Relaxed point defects in PbZrO3 (Pm-3m)

Each is one defect in a periodic cell, named by the atoms that it adds and removes. Nearby atoms may have rearranged, and its site needn't be the most stable one. Unless it was free, the lattice is the bulk crystal's, which may come from another functional.

N in place of one O atom (NO35Pb12Zr12, charge +1), loosely relaxed in r2SCAN:
60
Lattice="4.1596 8.3193 4.1596 4.1596 4.1596 -8.3193 -4.1596 8.3193 -4.1596" pbc="T T T"
O 1.633 12.531 -10.34
Pb -0.169 12.613 -8.504
O 2.22 6.386 -8.297
O 1.839 10.301 -8.343
O -1.738 10.575 -8.299
O 2.296 14.672 -8.298
Pb 4.322 8.196 -8.075
Pb 4.306 16.61 -8.052
O 4.119 18.388 -6.457
O 4.102 9.997 -6.418
Zr 1.987 10.438 -6.351
O 2.471 4.171 -6.325
O -1.805 8.356 -6.336
Zr -2.134 10.441 -6.267
Zr 2.052 14.578 -6.271
Zr 2.011 6.26 -6.242
O 2.475 12.472 -6.171
Zr 6.276 14.557 -6.179
O 4.208 14.932 -6.239
O 5.775 12.467 -6.077
O 0.043 14.293 -6.129
O -0.002 6.118 -6.014
N 4.155 6.87 -5.854
O 1.808 8.372 -5.887
O 1.963 16.648 -5.891
O 0.002 10.596 -5.828
Pb 3.857 8.572 -4.509
Pb -0.155 8.323 -4.413
Pb -0.144 12.53 -4.352
Pb 3.993 12.526 -4.308
Pb 3.871 16.687 -4.325
O -2.133 6.556 -4.163
O 5.76 9.971 -4.166
O 2.615 10.446 -4.158
O 2.073 5.857 -4.121
Pb -3.917 8.279 -4.053
O -2.444 10.192 -4.129
O 2.303 14.425 -4.131
O -1.893 12.506 -2.567
O 2.665 8.3 -2.512
O 0.059 10.212 -2.317
Zr -2.036 6.261 -2.068
Zr 2.063 6.256 -2.126
O 0 6.516 -2.082
Zr 2.079 10.428 -2.099
Zr 6.203 10.417 -2.121
Zr 2.016 14.567 -2.111
Zr -1.979 10.432 -2.017
O -0.042 14.74 -2.012
O 2.095 12.46 -1.806
O 2.071 4.189 -1.678
O 4.207 10.566 -1.636
Pb 4.045 8.464 -0.195
O 1.934 9.939 -0.063
Pb 4.057 12.551 -0.122
O 2.046 6.655 -0.007
Pb 0.184 8.309 0.155
O 2.202 12.483 1.66
O 4.152 10.233 1.801
Zr 2.1 6.235 2.053

N in place of one O atom (NO35Pb12Zr12, charge -1), relaxed in r2SCAN:
60
Lattice="4.1596 8.3193 4.1596 4.1596 4.1596 -8.3193 -4.1596 8.3193 -4.1596" pbc="T T T"
Zr 2.068 14.555 -10.388
O -0.013 10.442 -10.339
O 1.985 12.515 -10.256
O 2.02 10.455 -8.342
Pb 0.214 12.155 -8.318
Pb 4.102 12.201 -8.348
O 1.875 14.915 -8.328
Pb 0.059 8.16 -8.206
Pb 4.165 4.379 -8.058
Pb 4.26 8.233 -8.113
N 4.148 6.355 -6.668
O 4.146 14.766 -6.552
O 2.185 12.5 -6.465
O -0.008 10.749 -6.352
O -1.653 8.327 -6.317
O 1.67 8.325 -6.282
O 4.128 10.202 -6.347
Zr -2.116 10.382 -6.28
Zr 2.109 6.263 -6.171
Zr 2.094 10.383 -6.181
Zr 2.097 14.517 -6.213
O 1.694 16.669 -6.166
O 6.062 12.48 -5.96
O 0.005 14.397 -5.943
Pb -0.237 8.25 -4.28
Pb -0.2 12.339 -4.338
O 2.013 2.327 -4.152
O -1.982 6.544 -4.168
O 6.123 10.067 -4.181
O -1.67 10.173 -4.16
O 2.402 14.564 -4.157
O 5.799 14.71 -4.191
O 2.191 6.099 -4.142
O 1.929 10.502 -4.146
Pb 4.387 8.325 -4.017
Pb 4.379 12.631 -3.995
O 6.327 12.49 -2.495
O 0.008 14.67 -2.225
Zr -2.064 6.174 -2.124
Zr 2.063 6.194 -2.115
O 2.481 8.327 -2.141
Zr 2.073 10.361 -2.111
Zr 6.253 10.383 -2.074
O 4.159 10.779 -2.105
Zr 2.028 14.541 -2.089
O 0.019 6.507 -2.015
O 4.154 14.189 -1.967
O 0.019 1.967 -1.717
O 0.045 10.377 -1.701
O 1.977 12.481 -1.7
O 2.01 4.16 -1.648
Pb 3.973 12.378 -0.258
Pb 3.954 8.144 -0.19
O 2.016 6.649 0.014
O 2.37 10.22 0.031
Pb 0.042 12.199 -0.02
O 2.144 4.181 1.64
O 2.119 12.48 1.808
Zr 2.113 6.262 2.104
Zr 2.105 10.367 2.068

One interstitial H atom (HO36Pb12Zr12, charge +1), loosely relaxed in r2SCAN:
61
Lattice="4.1596 8.3193 4.1596 4.1596 4.1596 -8.3193 -4.1596 8.3193 -4.1596" pbc="T T T"
O 0.019 10.731 -10.342
O 2.239 6.12 -8.291
O -1.838 10.187 -8.314
O 2.127 10.571 -8.319
Pb -0.226 12.01 -8.311
O 2.135 14.46 -8.342
Pb 4.317 8.318 -8.153
Pb 4.334 16.635 -8.133
Zr 1.971 6.221 -6.265
O 2.519 8.332 -6.345
O 5.881 8.332 -6.285
Zr 2.056 10.378 -6.262
Zr 2.047 14.557 -6.312
O 5.882 16.648 -6.273
O 2.521 16.651 -6.325
Zr -2.105 10.356 -6.154
O -0.012 10.387 -6.17
Zr 6.261 10.382 -6.216
Zr 6.281 14.558 -6.182
O -0.022 6.439 -6.125
O 4.162 10.741 -6.109
O 4.169 14.262 -6.094
O 4.179 5.994 -6.043
O 1.969 4.173 -5.834
O 1.997 12.494 -5.786
H 4.248 5.947 -5.079
Pb 4.003 12.488 -4.428
Pb 3.905 8.433 -4.303
Pb 3.912 16.573 -4.345
O 2.21 6.643 -4.164
O 2.183 10.058 -4.153
O -2.423 10.581 -4.155
O 6.389 10.573 -4.176
O 2.179 14.935 -4.159
Pb 0.18 12.485 -4.061
Pb 0.148 4.129 -3.972
Pb -3.913 8.175 -3.971
Pb 0.198 8.256 -3.903
O -0.032 6.101 -2.453
O 2.072 12.493 -2.482
O -0.039 14.451 -2.467
O 2.041 4.165 -2.446
O -1.928 8.336 -2.42
O 0.016 10.599 -2.395
Zr 2.134 6.231 -2.075
Zr -1.933 10.408 -2.073
Zr 6.197 10.409 -2.141
Zr 2.103 14.543 -2.071
Zr -2.038 6.245 -2.039
O 4.173 10.228 -2.007
Zr 2.138 10.417 -2.035
O 1.738 16.645 -1.962
O 4.164 6.396 -1.914
O 1.74 8.332 -1.942
O 1.724 6.132 -0.053
O 1.716 14.436 -0.05
O 1.777 10.572 -0.026
Pb 0.311 8.3 0.138
Pb 4.29 8.193 0.226
O 2.205 8.33 1.733
O 4.137 10.599 1.768

One interstitial H atom (HO36Pb12Zr12, charge -1), relaxed in r2SCAN:
61
Lattice="4.1596 8.3193 4.1596 4.1596 4.1596 -8.3193 -4.1596 8.3193 -4.1596" pbc="T T T"
Pb 0.159 12.431 -12.159
O -0.002 10.712 -10.533
Zr 2.108 10.375 -10.342
Zr 2.093 14.568 -10.34
Pb -0.312 12.396 -8.391
O -1.706 10.457 -8.276
O 1.932 10.457 -8.306
O 1.89 14.616 -8.312
Pb 4.235 12.432 -8.036
Pb 4.331 16.444 -8.044
O 4.166 14.392 -6.568
O 4.154 5.951 -6.481
O 4.164 10.656 -6.447
Zr 2.043 6.243 -6.269
Zr 2.043 10.349 -6.269
Zr 2.025 14.522 -6.252
O 2.534 8.304 -6.157
Zr -2.088 10.293 -6.178
Zr 6.254 10.398 -6.159
Zr 6.274 14.554 -6.159
O 5.927 16.635 -6.242
O 5.738 8.352 -6.076
O 2.034 12.442 -6.13
O 2.367 16.635 -6.102
O 1.927 4.186 -5.98
O 0.02 6.633 -5.997
O 0.028 10.036 -5.961
O 0.028 14.713 -5.899
H -1.98 8.762 -4.767
Pb 4.057 8.256 -4.274
Pb -0.262 12.544 -4.33
Pb -0.107 8.244 -4.205
Pb 3.843 12.429 -4.219
O 2.51 14.418 -4.192
O 6.069 14.427 -4.159
O 2.415 6.342 -4.125
O 2.392 10.358 -4.118
O 6.133 10.498 -4.133
O -2.095 10.987 -4.115
Pb 3.85 16.606 -4.124
O 1.921 16.57 -2.751
O -1.997 8.347 -2.294
O 2.454 4.121 -2.213
O 2.493 12.494 -2.168
O -0.012 14.394 -2.238
O 0.018 2.142 -2.135
O 0.006 6.088 -2.102
Zr 2.039 6.222 -2.102
Zr 2.022 10.346 -2.092
Zr 6.22 10.389 -2.082
O -0.007 10.628 -2.072
Zr 2.032 14.556 -2.108
O 2.019 8.309 -1.784
O 4.197 10.277 -1.721
Pb 3.959 12.319 -0.208
O 2.042 5.832 0.007
Pb 4.044 8.312 -0.043
O 2.072 10.757 -0.017
O 2.039 14.454 -0.04
Pb 0.216 4.193 0.21
O 2.109 8.318 1.684

One interstitial H atom (HO36Pb12Zr12, charge +1), relaxed in HSE06:
61
Lattice="4.1596 8.3193 4.1596 4.1596 4.1596 -8.3193 -4.1596 8.3193 -4.1596" pbc="T T T"
O 0.015 10.723 -10.348
O 2.22 6.125 -8.296
O -1.848 10.198 -8.321
O 2.118 10.57 -8.324
Pb -0.235 11.991 -8.32
O 2.138 14.468 -8.346
Pb 4.341 8.311 -8.129
Pb 4.356 16.631 -8.117
Zr 1.96 6.22 -6.274
O 2.5 8.337 -6.337
O 5.898 8.334 -6.287
Zr 2.044 10.381 -6.276
Zr 2.037 14.562 -6.326
O 2.508 16.655 -6.317
O 5.892 16.65 -6.275
Zr -2.104 10.356 -6.153
O -0.017 10.388 -6.182
Zr 6.261 10.381 -6.212
Zr 6.28 14.56 -6.181
O -0.024 6.437 -6.133
O 4.157 10.733 -6.124
O 4.164 14.272 -6.106
O 4.176 6.003 -6.048
O 1.977 4.173 -5.849
O 2.001 12.498 -5.799
H 4.237 5.955 -5.08
Pb 3.995 12.488 -4.455
Pb 3.885 16.565 -4.356
Pb 3.876 8.438 -4.311
O 2.198 6.631 -4.166
O 2.176 10.07 -4.159
O -2.401 10.579 -4.155
O 6.383 10.568 -4.18
O 2.168 14.923 -4.164
Pb -3.896 8.165 -3.967
Pb 0.201 12.483 -4.044
Pb 0.165 4.124 -3.947
Pb 0.198 8.245 -3.883
O 2.069 12.496 -2.469
O 2.046 4.164 -2.436
O -0.028 6.106 -2.432
O -1.929 8.335 -2.414
O 0.017 10.593 -2.382
O -0.036 14.459 -2.45
Zr 6.183 10.415 -2.155
Zr 2.138 6.23 -2.074
Zr -1.931 10.408 -2.07
Zr 2.106 14.545 -2.07
Zr -2.037 6.247 -2.037
O 4.168 10.233 -2.012
Zr 2.137 10.421 -2.036
O 1.749 16.646 -1.97
O 4.161 6.396 -1.921
O 1.755 8.332 -1.948
O 1.743 6.137 -0.049
O 1.793 10.57 -0.025
O 1.727 14.443 -0.047
Pb 0.334 8.295 0.135
Pb 4.285 8.181 0.245
O 2.199 8.33 1.742
O 4.139 10.596 1.783

One interstitial H atom (HO36Pb12Zr12, charge -1), relaxed in HSE06:
61
Lattice="4.1596 8.3193 4.1596 4.1596 4.1596 -8.3193 -4.1596 8.3193 -4.1596" pbc="T T T"
Pb 0.167 12.429 -12.127
O 0.001 10.707 -10.521
Zr 2.12 10.375 -10.339
Zr 2.103 14.566 -10.335
Pb -0.336 12.386 -8.38
O -1.724 10.46 -8.283
O 1.946 10.454 -8.307
O 1.909 14.617 -8.313
Pb 4.245 12.431 -8.008
Pb 4.35 16.427 -8.025
O 4.174 14.395 -6.552
O 4.159 5.96 -6.463
O 4.169 10.653 -6.435
Zr 2.047 6.242 -6.273
Zr 2.047 10.353 -6.274
Zr 2.027 14.522 -6.257
O 5.946 16.634 -6.255
O 2.52 8.305 -6.155
Zr -2.091 10.3 -6.184
Zr 6.261 10.399 -6.153
Zr 6.284 14.552 -6.15
O 5.75 8.352 -6.083
O 2.035 12.444 -6.145
O 2.352 16.635 -6.097
O 1.923 4.185 -5.997
O 0.018 6.618 -6.013
O 0.026 10.05 -5.976
O 0.031 14.709 -5.91
H -1.99 8.778 -4.771
Pb 4.048 8.252 -4.296
Pb -0.28 12.546 -4.338
Pb -0.115 8.237 -4.235
Pb 3.814 12.433 -4.206
O 2.49 14.412 -4.192
O 6.073 14.437 -4.158
O 2.403 6.337 -4.129
O 2.382 10.364 -4.119
O 6.137 10.491 -4.135
O -2.092 10.985 -4.116
Pb 3.821 16.6 -4.126
O 1.919 16.571 -2.747
O -1.995 8.348 -2.292
O 2.444 4.128 -2.208
O 2.482 12.495 -2.159
O -0.011 14.396 -2.235
O 0.022 2.142 -2.136
O 0.016 6.096 -2.101
Zr 2.045 6.231 -2.103
Zr 2.025 10.345 -2.092
Zr 6.221 10.389 -2.09
O 0 10.62 -2.072
Zr 2.027 14.556 -2.105
O 2.029 8.313 -1.796
O 4.198 10.282 -1.728
Pb 3.954 12.304 -0.224
O 2.047 5.841 0.008
Pb 4.043 8.307 -0.044
O 2.077 10.744 -0.014
O 2.039 14.471 -0.04
Pb 0.235 4.191 0.217
O 2.109 8.317 1.696

Nb in place of one Zr atom (NbO36Pb12Zr11, charge +1), relaxed in r2SCAN:
60
Lattice="4.1596 8.3193 4.1596 4.1596 4.1596 -8.3193 -4.1596 8.3193 -4.1596" pbc="T T T"
O -0.008 10.568 -10.548
Zr 2.02 10.377 -10.421
Nb 2.036 14.529 -10.436
O 2.088 8.333 -10.019
O 2.092 16.578 -10.042
O 1.989 14.244 -8.375
O 1.939 10.796 -8.34
Pb 0.242 12.486 -8.159
Pb 0.152 8.325 -8.079
O 2.197 8.326 -6.707
O 2.188 16.643 -6.704
O 4.157 10.58 -6.427
O 4.235 6.138 -6.31
O 0.008 6.629 -6.341
O -0.007 10.042 -6.307
Zr -2.113 10.382 -6.297
Zr 6.189 10.375 -6.275
O 4.153 14.395 -6.314
Zr 6.203 14.545 -6.27
Zr 2.109 6.239 -6.223
Zr 2.105 10.396 -6.2
O 1.612 12.497 -6.158
Zr 2.117 14.567 -6.21
O -2.221 8.317 -5.888
Pb -0.222 8.204 -4.343
Pb -0.167 12.476 -4.308
O 1.944 6.414 -4.172
O 2.042 10.259 -4.168
O 6.087 10.736 -4.179
O 6.142 14.212 -4.155
O 1.955 14.723 -4.165
O 2.004 18.564 -4.158
O -1.718 6.117 -4.119
O -1.87 10.611 -4.036
Pb 4.404 12.477 -4.029
Pb 4.303 8.332 -3.915
O 4.148 6.617 -2.215
O -1.816 8.397 -2.226
O 4.145 10.032 -2.158
Zr 2.053 6.229 -2.128
Zr 2.034 10.386 -2.12
Zr 6.264 10.399 -2.052
O 2.468 12.484 -2.057
Zr 2.047 14.544 -2.129
O 2.463 4.149 -2.045
O 5.789 12.488 -1.982
O 0.03 2.26 -1.795
O -0.021 10.58 -1.847
O 0.023 6.139 -1.729
O 1.933 8.317 -1.734
O 0.033 14.392 -1.729
Pb -0.135 4.14 -0.179
Pb -0.155 8.231 -0.208
Pb 3.908 8.292 -0.188
Pb -0.16 12.431 -0.171
Pb 3.978 12.448 -0.156
O 2.432 6.069 0.03
O 2.338 10.592 0.028
O 2.4 8.3 1.941
Pb 3.998 8.244 3.886

Nb in place of one Zr atom (NbO36Pb12Zr11, charge -1), relaxed in r2SCAN:
60
Lattice="4.1596 8.3193 4.1596 4.1596 4.1596 -8.3193 -4.1596 8.3193 -4.1596" pbc="T T T"
Pb 0.184 12.584 -12.118
O 1.82 12.503 -10.34
O 2.109 14.836 -8.51
O 1.856 10.254 -8.367
Pb 4.24 8.315 -8.122
Pb 0.154 8.423 -8.073
Pb 0.228 12.394 -8.089
Pb 4.236 16.697 -8.133
O 2.136 12.501 -6.603
O 4.194 6.384 -6.546
O 4.107 10.269 -6.51
O 0.052 14.428 -6.532
O 4.13 14.755 -6.519
O 4.131 18.608 -6.479
O -1.778 8.315 -6.393
O -0.006 10.632 -6.365
O 1.779 8.333 -6.279
Zr -2.11 10.412 -6.262
O 1.756 16.64 -6.251
Zr 2.122 6.265 -6.185
Zr 2.09 10.431 -6.166
Zr 6.205 10.453 -6.176
Zr 2.125 14.539 -6.153
Zr 6.26 14.579 -6.195
O 6.029 12.495 -6.031
O 2.092 2.276 -4.166
O 2.06 6.153 -4.172
O -1.961 6.56 -4.171
O 6.008 10.191 -4.184
O 2.215 14.374 -4.161
O 5.92 14.739 -4.176
Pb -0.161 8.224 -4.067
O -1.895 10.084 -4.135
O 2.052 10.549 -4.143
Pb 4.29 8.179 -3.905
Pb 4.405 12.588 -3.937
Pb -0.184 12.392 -3.825
O 6.374 12.5 -2.43
O 2.597 8.345 -2.199
Zr -2.034 6.234 -2.056
Zr 2.106 6.178 -2.076
Zr 1.971 10.407 -2.104
Nb -1.876 10.45 -2.089
O -0.027 14.457 -2.079
Zr 2.035 14.605 -2.093
O 0.028 6.476 -2.047
O 0.06 9.559 -1.953
Zr 6.237 10.402 -2.048
O 4.135 10.744 -2.006
O 4.162 14.19 -2.034
O -0.008 1.988 -1.936
O 1.969 4.172 -1.68
O 1.985 12.462 -1.623
Pb 3.868 8.373 -0.155
Pb 3.98 12.463 -0.242
O 2.142 6.687 -0.027
O 2.162 10.037 0.011
Pb 0.127 8.289 0.104
O 1.925 4.201 1.599
O 2.096 12.498 1.685

Nb in place of one Zr atom (NbO36Pb12Zr11, charge +1), loosely relaxed in HSE06:
60
Lattice="4.1596 8.3193 4.1596 4.1596 4.1596 -8.3193 -4.1596 8.3193 -4.1596" pbc="T T T"
O -0.004 10.563 -10.543
Zr 2.019 10.382 -10.423
Nb 2.034 14.532 -10.437
O 2.092 16.573 -10.058
O 2.091 8.338 -10.035
O 1.998 14.258 -8.378
O 1.949 10.785 -8.335
Pb 0.27 12.485 -8.154
Pb 0.163 8.323 -8.056
O 2.191 8.325 -6.691
O 2.18 16.641 -6.688
O 4.16 10.575 -6.419
O 4.251 6.145 -6.302
O 0.013 6.622 -6.327
O -0.005 10.049 -6.297
Zr -2.114 10.384 -6.299
Zr 6.187 10.376 -6.276
O 4.156 14.403 -6.315
Zr 6.201 14.547 -6.268
Zr 2.119 6.239 -6.212
Zr 2.114 10.396 -6.19
O 1.625 12.496 -6.167
Zr 2.126 14.566 -6.202
O -2.217 8.318 -5.898
Pb -0.238 8.202 -4.347
Pb -0.19 12.478 -4.324
O 1.954 6.412 -4.169
O 2.044 10.263 -4.163
O 6.097 10.723 -4.176
O 6.152 14.225 -4.15
O 1.962 14.715 -4.163
O 2.012 18.569 -4.154
O -1.733 6.122 -4.121
O -1.881 10.6 -4.024
Pb 4.431 12.473 -4.02
Pb 4.313 8.33 -3.891
O 4.152 6.607 -2.203
O -1.83 8.408 -2.216
Zr 2.052 6.232 -2.131
O 4.148 10.042 -2.148
Zr 2.031 10.389 -2.122
O 2.454 12.485 -2.056
Zr 2.044 14.545 -2.131
O 2.448 4.152 -2.04
Zr 6.274 10.398 -2.043
O 5.806 12.488 -1.992
O -0.026 10.571 -1.853
O 0.029 2.251 -1.804
O 0.022 6.147 -1.742
O 1.94 8.319 -1.745
O 0.03 14.394 -1.745
Pb -0.153 4.138 -0.2
Pb -0.153 8.229 -0.226
Pb 3.889 8.291 -0.191
Pb -0.183 12.424 -0.189
Pb 3.953 12.444 -0.175
O 2.417 6.072 0.028
O 2.326 10.586 0.027
O 2.385 8.301 1.945
Pb 4.003 8.24 3.863

Nb in place of one Zr atom (NbO36Pb12Zr11, charge -1), loosely relaxed in HSE06:
60
Lattice="4.1596 8.3193 4.1596 4.1596 4.1596 -8.3193 -4.1596 8.3193 -4.1596" pbc="T T T"
Pb 0.196 12.598 -12.102
O 1.86 12.494 -10.371
O 2.113 14.823 -8.513
O 1.865 10.262 -8.367
Pb 4.238 8.323 -8.094
Pb 0.167 8.428 -8.051
Pb 0.236 12.39 -8.054
Pb 4.238 16.69 -8.103
O 2.126 12.5 -6.601
O 4.182 6.396 -6.549
O 4.101 10.279 -6.494
O 0.058 14.427 -6.521
O 4.133 14.748 -6.51
O 4.137 18.6 -6.475
O -1.799 8.31 -6.379
O -0.009 10.61 -6.381
O 1.781 8.334 -6.29
Zr -2.119 10.408 -6.276
O 1.778 16.638 -6.274
Zr 2.118 6.269 -6.177
Zr 2.09 10.433 -6.161
Zr 6.198 10.465 -6.167
Zr 6.265 14.578 -6.194
Zr 2.13 14.536 -6.142
O 6.033 12.5 -6.05
O 2.086 2.259 -4.171
O 2.065 6.17 -4.17
O -1.962 6.521 -4.175
O 6.02 10.214 -4.18
O 2.209 14.392 -4.163
O 5.931 14.726 -4.173
O -1.923 10.107 -4.137
O 2.034 10.531 -4.145
Pb -0.198 8.233 -4.046
Pb 4.314 8.17 -3.885
Pb 4.428 12.604 -3.931
Pb -0.233 12.361 -3.792
O 6.373 12.504 -2.411
O 2.614 8.338 -2.191
Zr -2.029 6.228 -2.057
Zr 2.105 6.171 -2.082
O 0.03 6.481 -2.053
Zr 2.011 10.385 -2.112
Nb -1.898 10.456 -2.085
O -0.035 14.47 -2.084
Zr 2.02 14.604 -2.1
O -0.01 1.99 -1.956
O 0.084 9.615 -1.961
Zr 6.248 10.403 -2.046
O 4.149 10.737 -2.014
O 4.155 14.19 -2.045
O 1.992 4.172 -1.717
O 1.971 12.442 -1.674
Pb 3.959 12.465 -0.274
Pb 3.849 8.351 -0.141
O 2.133 6.677 -0.033
O 2.175 10.038 0.009
Pb 0.131 8.31 0.068
O 1.906 4.22 1.609
O 2.084 12.492 1.694
